Relaxed surfaces of Ca2FeOsO6 (P21/c)

Miller indices refer to the conventional cell with roughly a = 5.5 Å, b = 5.6 Å, c = 9.5 Å, beta = 125.0°. A slab's termination, or an adsorbate's site, needn't be the most stable one. Unless it was free, the lattice is the bulk crystal's, which may come from another functional.

A (010) slab (8 Ca, 4 Fe, 24 O and 4 Os atoms, net moment 8 μB), relaxed in r2SCAN+U:
40
Lattice="5.3717 0 0 -0.0019 7.6652 0 0 0 26.5339" pbc="T T F"
O 4.256 4.292 7.668
O 1.592 3.546 8.17
O 4.936 1.916 8.893
Os 5.363 3.824 8.961
Ca 2.677 5.474 8.985
O 0.436 5.817 9.203
Fe 5.291 0.052 9.274
Ca 2.672 2.008 9.511
O 3.478 7.363 10.055
O 3.914 4.091 10.294
O 1.116 3.522 10.741
O 1.095 0.424 10.849
Ca 5.352 5.653 11.553
O 3.203 1.871 11.762
Os 2.677 7.657 11.844
Fe 2.678 3.797 11.976
O 2.25 5.753 11.977
Ca 0.086 1.989 12.189
O 4.313 7.285 12.903
O 4.375 4.151 13.033
O 1.69 0.318 13.501
O 1.628 3.453 13.631
Ca 2.771 5.822 14.345
O 4.937 1.921 14.557
Fe 5.362 7.629 14.558
Os 5.364 3.824 14.69
O 0.516 5.704 14.772
Ca 2.667 1.82 14.981
O 3.779 4.257 15.685
O 3.801 7.354 15.793
O 1.229 0.258 16.24
O 0.793 3.53 16.479
Ca 5.357 5.841 17.023
O 3.123 1.984 17.33
Fe 2.605 3.885 17.26
Ca 5.364 1.642 17.549
O 2.249 5.748 17.64
Os 2.676 7.656 17.573
O 4.277 7.379 18.364
O 1.571 0.459 18.866

A (10-1) slab (8 Ca, 4 Fe, 24 O and 4 Os atoms, net moment 8 μB), relaxed in r2SCAN+U:
40
Lattice="5.5276 0 0 0 7.6652 0 0 0 26.235" pbc="T T F"
O 1.139 3.56 7.611
O 3.869 3.601 8.194
O 5.351 5.761 8.664
Os 5.515 3.824 8.914
Ca 2.449 2.075 9.108
Fe 0.096 7.558 9.247
Ca 3.058 5.54 9.294
O 0.09 1.856 9.372
O 1.992 7.481 9.891
O 1.474 4.099 10.203
O 4.371 4.122 10.712
O 4.446 7.301 10.846
O 2.912 1.911 11.327
Os 2.785 0.014 11.719
Ca 5.266 1.98 11.699
Ca 0.235 5.619 11.764
Fe 2.789 3.813 11.901
O 2.562 5.778 12.155
O 1.089 0.319 12.698
O 1.028 3.509 12.872
O 3.792 0.325 13.363
O 3.853 3.516 13.537
O 5.326 5.722 14.08
Fe 0.025 0.021 14.334
Ca 2.502 1.855 14.536
Os 0.021 3.821 14.516
Ca 2.998 5.881 14.471
O 0.149 1.924 14.908
O 1.683 4.199 15.389
O 1.607 7.378 15.523
O 4.238 7.401 16.032
O 4.755 4.018 16.344
O 2.853 1.978 16.863
Ca 0.294 5.959 16.941
Fe 2.86 3.942 16.988
Ca 5.213 1.76 17.127
Os 2.751 0.011 17.321
O 2.588 5.739 17.571
O 1.105 0.234 18.041
O 3.903 0.274 18.624

A (011) slab (12 Ca, 6 Fe, 36 O and 6 Os atoms, net moment 12 μB), relaxed in r2SCAN+U with the first 22 atoms held:
60
Lattice="5.3717 0 0 -0.0019 9.4503 0 0 0 28.4702" pbc="T T F"
Fe 2.687 1.741 11.993
Fe 0 6.466 11.993
O 4.317 2.712 12.714
Ca 2.755 4.735 12.878
O 3.173 0.079 13.012
O 3.742 6.843 13.142
O 1.107 7.721 13.129
O 0.486 4.975 13.249
Ca 0.07 0.355 13.357
O 1.58 2.423 13.543
Os 0.001 3.358 14.235
Os 2.686 8.083 14.235
O 3.794 4.293 14.927
Ca 5.304 6.36 15.113
O 4.888 1.74 15.221
O 4.265 8.444 15.341
O 1.63 9.322 15.328
O 2.201 6.636 15.459
Ca 2.619 1.98 15.592
O 1.057 4.003 15.756
Fe 0.002 0.249 16.477
Fe 2.687 4.974 16.477
Fe 2.906 7.862 8.066
O 4.241 9.131 8.15
O 3.254 6.086 8.354
Ca 2.788 1.529 8.48
O 0.588 1.657 8.808
O 3.701 3.533 8.79
O 1.114 4.498 8.823
Ca 0.069 6.458 9.026
O 1.419 8.498 8.951
Os 5.363 0.134 9.719
Os 2.692 4.75 9.672
O 3.791 1.059 10.447
Ca 5.325 3.11 10.526
O 4.826 7.905 10.707
O 4.23 5.211 10.83
O 1.67 6.095 10.818
O 2.183 3.392 11.012
Ca 2.587 8.191 11.165
O 1.076 0.671 11.271
O 4.299 5.876 17.155
Ca 2.71 7.955 17.367
O 3.161 3.268 17.537
O 1.081 1.557 17.618
O 3.654 0.636 17.66
Ca 0.019 3.637 17.664
O 0.433 8.202 17.705
O 1.561 5.627 17.989
Os 5.331 6.576 18.719
Os 2.656 1.821 18.805
O 3.772 7.478 19.35
Ca 5.211 9.337 19.681
O 1.852 3.273 19.847
O 4.799 4.969 19.751
O 2.034 0.577 19.936
O 4.276 1.969 19.933
Ca 2.595 5.594 19.984
O 0.951 7.201 20.173
Fe 0.057 3.328 20.398

A (001) slab (8 Ca, 4 Fe, 24 O and 4 Os atoms, net moment 8 μB), relaxed in r2SCAN+U with the first 14 atoms held:
40
Lattice="5.3717 0 0 0 5.5276 0 0 0 28.828" pbc="T T F"
O 3.796 1.108 12.933
O 4.319 3.916 12.92
Os 0.003 0 13.286
Fe 2.689 2.764 13.286
O 1.582 4.419 13.64
O 1.059 1.611 13.653
Ca 2.621 0.295 15.198
O 3.175 2.617 15.23
Ca 0.072 3.059 15.208
O 4.89 5.381 15.175
O 1.111 1.656 16.765
O 1.634 4.375 16.753
Fe 0.004 0 17.119
Os 2.69 2.764 17.119
O 3.066 2.615 7.534
O 4.99 5.362 7.498
Ca 2.813 0.288 7.723
Ca 5.3 3.126 7.732
O 1.076 1.695 9.115
O 1.663 4.399 9.101
Fe 0.021 0.031 9.387
Os 2.678 2.766 9.442
O 3.707 1.117 9.778
O 4.292 3.832 9.776
O 2.211 2.91 11.349
O 0.474 0.144 11.394
Ca 5.315 2.463 11.388
Ca 2.75 5.226 11.396
O 3.752 1.158 17.511
O 4.268 3.877 17.503
O 2.19 2.917 18.998
O 0.538 0.14 19.052
Ca 5.286 2.513 19.149
Ca 2.842 5.248 19.164
O 3.952 1.189 20.624
O 4.245 4.004 20.631
Fe 2.646 2.645 20.884
Os 0.148 5.465 20.873
O 1.187 1.482 21.274
O 1.532 4.293 21.299

A (11-3) slab (16 Ca, 8 Fe, 48 O and 8 Os atoms, net moment 16 μB), relaxed in r2SCAN+U:
80
Lattice="7.7077 0 0 0.219 10.8691 0 0 0 26.195" pbc="T T F"
O 0.306 3.895 7.643
O 7.58 6.641 7.947
O 0.304 1.059 8.064
O 3.838 4.445 8.076
Ca 5.941 5.096 8.54
O 5.883 2.57 8.621
Ca 1.888 5.301 8.712
Os 0.103 2.656 8.915
O 2.104 7.717 8.976
O 5.988 8.647 8.959
Fe 4.012 2.932 9.089
Os 7.837 8.024 9.108
Fe 4.038 8.042 9.165
Ca 6.139 0.126 9.258
Ca 2.014 0.238 9.394
O 2.034 2.64 9.406
O 4.131 0.971 9.974
O 0.56 9.759 10.067
O 7.494 4.238 10.167
O 4.671 6.446 10.156
O 7.482 1.572 10.592
O 3.707 9.348 10.659
O 4.328 3.757 10.792
O 7.684 7.219 10.784
O 2.193 5.483 11.145
Ca 2.053 7.994 11.591
Os 3.96 0.048 11.707
Fe 0.242 5.391 11.722
Os 4.098 5.44 11.712
Ca 5.724 8.07 11.665
O 6.07 10.392 11.692
Fe 0.101 -0.001 11.802
O 2.068 0.547 11.757
Ca 2.301 2.856 11.8
Ca 6.172 2.91 11.891
O 5.975 5.431 12.274
O 4.408 1.622 12.773
O 0.468 3.782 12.841
O 3.792 7.069 12.799
O 0.821 9.339 12.941
O 3.584 4.317 13.254
O 7.486 1.165 13.422
O 0.613 6.587 13.396
O 3.937 9.874 13.354
O 6.137 8.225 13.921
Ca 5.941 10.746 14.304
O 2.118 2.24 14.438
Fe 4.085 2.788 14.393
Ca 2.104 10.8 14.394
Os 0.225 2.739 14.488
O 6.043 3.264 14.503
Ca 6.388 5.586 14.53
Os 0.307 8.216 14.483
Fe 4.163 8.266 14.472
Ca 2.352 5.662 14.604
O 2.212 8.173 15.05
O 4.428 6.437 15.411
O 7.785 9.899 15.403
O 0.698 4.308 15.536
O 4.411 1.214 15.603
O 7.441 7.21 16.039
O 4.618 9.418 16.027
O 3.845 3.897 16.128
O 0.055 1.816 16.221
O 2.152 0.147 16.789
Ca 2.172 2.549 16.801
Ca 5.755 2.661 16.937
Fe 0.367 5.614 17.03
Os 4.276 5.633 17.087
Fe 0.393 10.724 17.106
O 6.125 5.009 17.236
O 2.301 5.939 17.219
Os 4.083 0.131 17.28
Ca 2.517 8.355 17.483
O 6.01 0.217 17.574
Ca 6.171 8.56 17.655
O 3.882 1.728 18.131
O 0.567 9.211 18.119
O 4.532 7.015 18.248
O 4.099 9.761 18.552
